Relaxed structures: amorphous Be0.8Zr0.2O1.2 on GaN

The learned potential PET-MAD made the insulator by melting and quenching. DFT then relaxed each cell, the stacks only partly.

A periodic stack with two interfaces, and hydrogen caps where the channel is cut (Be52Ga120H18N120O87Zr13), relaxed in r2SCAN:
410
Lattice="9.5674 5.5237 0 -9.5674 5.5237 0 0 0 44.8305" pbc="T T T"
Ga -1.565 2.758 -0.004
Ga 4.733 2.798 0.01
Ga -3.188 5.55 0.004
Ga -1.592 8.269 -0.001
Ga 1.557 2.757 0.074
Ga 6.402 5.477 0.061
Ga 1.561 8.271 0.065
N -3.138 1.819 0.647
N -0.01 1.796 0.629
N -4.781 4.608 0.59
N -1.575 4.599 0.629
N 1.628 4.64 0.583
N -6.4 7.344 0.621
N -3.228 7.402 0.614
N 3.217 7.419 0.622
N 1.575 10.119 0.65
N 4.772 4.615 0.694
N -0.015 7.345 0.698
N -1.57 10.101 0.678
Ga -3.18 1.838 2.595
Ga -0.008 1.826 2.589
Ga -4.787 4.604 2.568
Ga -1.589 4.602 2.584
Ga 1.601 4.618 2.573
Ga 4.781 4.605 2.612
Ga -6.377 7.358 2.586
Ga -3.194 7.376 2.579
Ga -0.005 7.363 2.616
Ga 3.194 7.374 2.583
Ga -1.586 10.124 2.599
Ga 1.587 10.13 2.588
N 0 0 3.237
N -4.784 2.762 3.237
N -1.595 2.762 3.237
N 1.595 2.762 3.237
N 4.784 2.762 3.237
N -6.378 5.524 3.237
N -3.189 5.524 3.237
N 0 5.524 3.237
N 3.189 5.524 3.237
N 6.378 5.524 3.237
N -1.595 8.286 3.237
N 1.595 8.286 3.237
Ga 0 0 5.194
Ga -4.784 2.762 5.194
Ga -1.595 2.762 5.194
Ga 1.595 2.762 5.194
Ga 4.784 2.762 5.194
Ga -6.378 5.524 5.194
Ga -3.189 5.524 5.194
Ga 0 5.524 5.194
Ga 3.189 5.524 5.194
Ga 6.378 5.524 5.194
Ga -1.595 8.286 5.194
Ga 1.595 8.286 5.194
N -3.189 1.841 5.835
N 0 1.841 5.835
N 3.189 1.841 5.835
N -7.973 4.603 5.835
N -4.784 4.603 5.835
N -1.595 4.603 5.835
N 1.595 4.603 5.835
N 4.784 4.603 5.835
N 7.973 4.603 5.835
N -3.189 7.365 5.835
N 0 7.365 5.835
N 3.189 7.365 5.835
Ga -3.189 1.841 7.792
Ga 0 1.841 7.792
Ga 3.189 1.841 7.792
Ga -7.973 4.603 7.792
Ga -4.784 4.603 7.792
Ga -1.595 4.603 7.792
Ga 1.595 4.603 7.792
Ga 4.784 4.603 7.792
Ga 7.973 4.603 7.792
Ga -3.189 7.365 7.792
Ga 0 7.365 7.792
Ga 3.189 7.365 7.792
N 0 0 8.432
N -4.784 2.762 8.432
N -1.595 2.762 8.432
N 1.595 2.762 8.432
N 4.784 2.762 8.432
N -6.378 5.524 8.432
N -3.189 5.524 8.432
N 0 5.524 8.432
N 3.189 5.524 8.432
N 6.378 5.524 8.432
N -1.595 8.286 8.432
N 1.595 8.286 8.432
Ga 0 0 10.389
Ga -4.784 2.762 10.389
Ga -1.595 2.762 10.389
Ga 1.595 2.762 10.389
Ga 4.784 2.762 10.389
Ga -6.378 5.524 10.389
Ga -3.189 5.524 10.389
Ga 0 5.524 10.389
Ga 3.189 5.524 10.389
Ga 6.378 5.524 10.389
Ga -1.595 8.286 10.389
Ga 1.595 8.286 10.389
N -3.189 1.841 11.029
N 0 1.841 11.029
N 3.189 1.841 11.029
N -7.973 4.603 11.029
N -4.784 4.603 11.029
N -1.595 4.603 11.029
N 1.595 4.603 11.029
N 4.784 4.603 11.029
N 7.973 4.603 11.029
N -3.189 7.365 11.029
N 0 7.365 11.029
N 3.189 7.365 11.029
H -3.189 1.841 12.049
H 0 1.841 12.049
H 3.189 1.841 12.049
H -7.973 4.603 12.049
H -1.595 4.603 12.049
H 4.784 4.603 12.049
H -3.189 7.365 12.049
H 0 7.365 12.049
H 3.189 7.365 12.049
H -3.189 1.841 16.009
H 0 1.841 16.009
H 3.189 1.841 16.009
H -7.973 4.603 16.009
H -1.595 4.603 16.009
H 4.784 4.603 16.009
H -3.189 7.365 16.009
H 0 7.365 16.009
H 3.189 7.365 16.009
N -3.189 1.841 17.029
N 0 1.841 17.029
N 3.189 1.841 17.029
N -7.973 4.603 17.029
N -4.784 4.603 17.029
N -1.595 4.603 17.029
N 1.595 4.603 17.029
N 4.784 4.603 17.029
N 7.973 4.603 17.029
N -3.189 7.365 17.029
N 0 7.365 17.029
N 3.189 7.365 17.029
Ga 0 0 17.669
Ga -4.784 2.762 17.669
Ga -1.595 2.762 17.669
Ga 1.595 2.762 17.669
Ga 4.784 2.762 17.669
Ga -6.378 5.524 17.669
Ga -3.189 5.524 17.669
Ga 0 5.524 17.669
Ga 3.189 5.524 17.669
Ga 6.378 5.524 17.669
Ga -1.595 8.286 17.669
Ga 1.595 8.286 17.669
N 0 0 19.626
N -4.784 2.762 19.626
N -1.595 2.762 19.626
N 1.595 2.762 19.626
N 4.784 2.762 19.626
N -6.378 5.524 19.626
N -3.189 5.524 19.626
N 0 5.524 19.626
N 3.189 5.524 19.626
N 6.378 5.524 19.626
N -1.595 8.286 19.626
N 1.595 8.286 19.626
Ga -3.189 1.841 20.266
Ga 0 1.841 20.266
Ga 3.189 1.841 20.266
Ga -7.973 4.603 20.266
Ga -4.784 4.603 20.266
Ga -1.595 4.603 20.266
Ga 1.595 4.603 20.266
Ga 4.784 4.603 20.266
Ga 7.973 4.603 20.266
Ga -3.189 7.365 20.266
Ga 0 7.365 20.266
Ga 3.189 7.365 20.266
N -3.189 1.841 22.223
N 0 1.841 22.223
N 3.189 1.841 22.223
N -7.973 4.603 22.223
N -4.784 4.603 22.223
N -1.595 4.603 22.223
N 1.595 4.603 22.223
N 4.784 4.603 22.223
N 7.973 4.603 22.223
N -3.189 7.365 22.223
N 0 7.365 22.223
N 3.189 7.365 22.223
Ga 0 0 22.863
Ga -4.784 2.762 22.863
Ga -1.595 2.762 22.863
Ga 1.595 2.762 22.863
Ga 4.784 2.762 22.863
Ga -6.378 5.524 22.863
Ga -3.189 5.524 22.863
Ga 0 5.524 22.863
Ga 3.189 5.524 22.863
Ga 6.378 5.524 22.863
Ga -1.595 8.286 22.863
Ga 1.595 8.286 22.863
N 0 0 24.82
N -4.784 2.762 24.82
N -1.595 2.762 24.82
N 1.595 2.762 24.82
N 4.784 2.762 24.82
N -6.378 5.524 24.82
N -3.189 5.524 24.82
N 0 5.524 24.82
N 3.189 5.524 24.82
N 6.378 5.524 24.82
N -1.595 8.286 24.82
N 1.595 8.286 24.82
Ga -4.771 4.605 25.445
Ga -0.007 7.37 25.446
Ga 3.193 7.368 25.432
Ga 6.372 7.358 25.422
Ga 0.01 1.83 25.461
Ga 3.186 1.856 25.531
Ga -1.597 4.614 25.464
Ga 1.576 4.595 25.511
Ga 4.792 4.602 25.471
Ga 7.981 4.613 25.479
Ga -3.201 7.361 25.503
Ga 1.59 10.125 25.467
N 6.356 7.353 27.33
N 0.011 1.803 27.385
N -4.741 4.604 27.364
N -1.591 4.62 27.41
N 4.801 4.61 27.417
N 7.997 4.637 27.438
N -0.034 7.407 27.374
N 3.2 7.364 27.361
N 1.601 10.105 27.415
N 1.535 4.6 27.508
N -3.221 7.359 27.484
N 3.175 1.87 27.585
Ga -1.604 2.745 27.9
Ga -6.345 5.481 27.999
Ga 3.185 5.534 27.982
Ga 1.597 8.232 27.989
Ga -1.613 8.326 28.043
Ga 4.788 8.28 27.977
Ga -9.534 5.525 28.122
Ga -3.17 5.496 28.131
Ga -0.062 5.605 28.092
Ga 6.398 5.563 28.053
Ga 1.495 2.74 28.233
Ga 4.799 2.816 28.187
O -1.731 2.494 29.674
O -4.413 2.813 29.801
O -6.124 4.899 29.75
O 3.201 5.596 29.805
O 1.69 7.977 29.826
O 6.535 5.649 29.932
O -0.461 6.101 29.852
O -1.91 8.448 29.883
O 0.996 2.556 30.021
O 4.931 3.4 30.048
O -3.329 5.304 29.99
O -9.111 5.39 29.98
Be -3.039 1.869 30.238
Be -4.669 4.491 30.234
Be 6.578 4.046 30.408
Be -1.485 7.099 30.531
Be -0.54 2.765 30.607
Be 3.89 4.505 30.561
Be 2.44 6.675 30.728
Zr 1.824 9.734 30.838
Be 0.877 1.254 31.036
Be 0.14 5.389 31.107
Be 4.835 8.173 31.438
O -0.741 4.14 31.489
O 1.471 5.78 31.746
O 3.456 7.529 31.669
O -3.221 2.178 31.812
Be 5.035 3.24 31.848
O -0.476 1.692 31.882
O -4.743 4.359 31.868
O -7.423 6.124 31.853
O 6.449 4.007 32.021
O -1.824 6.666 32.009
O 3.769 4.251 32.088
Zr -2.674 4.759 32.112
Zr 7.307 5.958 32.646
O 1.47 8.856 32.627
Be 2.007 4.668 32.748
O -4.389 7.481 32.673
Be -0.341 3.16 32.78
Be 2.575 7.797 32.86
Zr -5.809 6.142 33.017
O 1.123 3.463 33.215
O -1.02 9.788 33.246
Be 4.105 5.076 33.379
Zr -2.191 8.135 33.551
O 5.325 5.931 33.661
Be 0.332 9.08 33.733
O -1.515 3.751 33.853
O -3.336 5.423 34.018
O 2.762 5.052 34.206
O -0.383 7.609 34.245
O -1.62 1.122 34.304
Be 4.83 7.267 34.267
O 3.191 7.527 34.282
O -5.95 4.62 34.409
O -6.453 7.118 34.642
O -3.832 2.864 34.71
Be -2.272 2.517 34.799
Be -1.999 4.954 34.759
Be -4.372 4.339 34.873
Be 2.766 8.904 35.027
Zr 1.646 3.108 35.161
Be 2.621 6.273 35.163
O 1.16 9.356 35.152
Be 0.429 7.838 35.566
Be -0.786 0.94 35.698
O -2.716 8.336 35.688
O 0.829 1.347 35.787
O -1.764 5.613 36.113
Zr -6.682 5.742 36.232
O 1.517 6.81 36.177
O -1.698 2.279 36.305
O -4.489 4.991 36.346
O 0.251 4.067 36.372
O 8.562 5.077 36.522
O 3.28 8.821 36.49
O 2.908 3.669 36.553
Be 0.409 9.821 36.583
Zr -3.484 6.75 36.798
Be -0.453 5.334 36.874
O 3.886 6.237 36.903
Be -1.699 9.088 36.87
O -0.227 8.326 36.981
Be -0.657 3.091 37.08
Be 2.797 7.449 37.112
Be -5.048 3.842 37.329
O -5.56 7.027 37.275
Be 3.582 4.756 37.373
O -8.11 4.948 37.603
Be -2.507 2.335 37.697
Be 0.74 7.288 37.739
Be 3.114 2.682 37.939
O -3.981 2.839 37.88
Be 5.062 6.786 37.89
Be 8.064 5.438 38.014
O 6.646 6.274 38.066
O -0.007 5.982 38.264
O -1.289 3.171 38.495
O -2.735 6.896 38.513
O -2.122 9.461 38.48
O 2.058 7.765 38.57
O 3.79 3.97 38.687
O -5.794 4.306 38.691
O 1.824 1.917 38.752
Be 2.224 9.522 38.758
Be -8.535 5.956 38.86
O -0.552 0.722 39.054
O 4.472 6.604 39.386
Be -0.606 2.224 39.468
Be 2.9 6.908 39.851
Zr -4.655 3.267 39.968
O -8.016 4.817 40.031
Zr 6.371 5.597 39.996
Be 1.758 2.539 40.116
Be 3.453 4.432 40.123
Zr -2.006 7.96 40.062
Zr 0.171 5.502 40.162
O 2.197 5.492 40.279
O 0.271 2.959 40.671
O -2.956 1.893 40.836
O -0.017 7.482 40.787
O 3.009 2.909 40.948
O -1.751 5.654 40.897
O 4.873 4.505 41.004
O -4.232 4.727 41.025
O -1.936 9.831 40.961
O -3.713 7.465 41.085
O 3.286 7.986 41.101
Be 4.685 2.893 41.361
Be -3.474 5.922 41.522
Zr 1.57 9.885 41.942
Be -0.01 2.765 42.234
Be -2.902 2.439 42.285
Be 2.757 2.949 42.45
Be -1.572 5.58 42.43
Be 3.944 7.286 42.359
Be -0.024 7.468 42.484
Be -1.688 9.853 42.513
Be 4.9 4.79 42.596
O -1.46 2.76 42.92
O -0.149 10.691 42.896
O 1.352 2.81 43.045
O 4.225 3.178 43.041
O -6.726 5.388 42.972
O -0.146 5.836 42.953
O 3.759 5.86 43.019
O 5.226 8.025 42.986
O 1.343 8.155 43.05
O -1.334 8.316 43.001
O 6.432 5.004 43.109
O -2.936 5.664 43.053
Ga -4.7 2.759 44.81
Ga -6.41 5.497 44.785
Ga 0.011 5.549 44.816
Ga 3.25 5.588 44.802
Ga -0.015 10.995 44.761
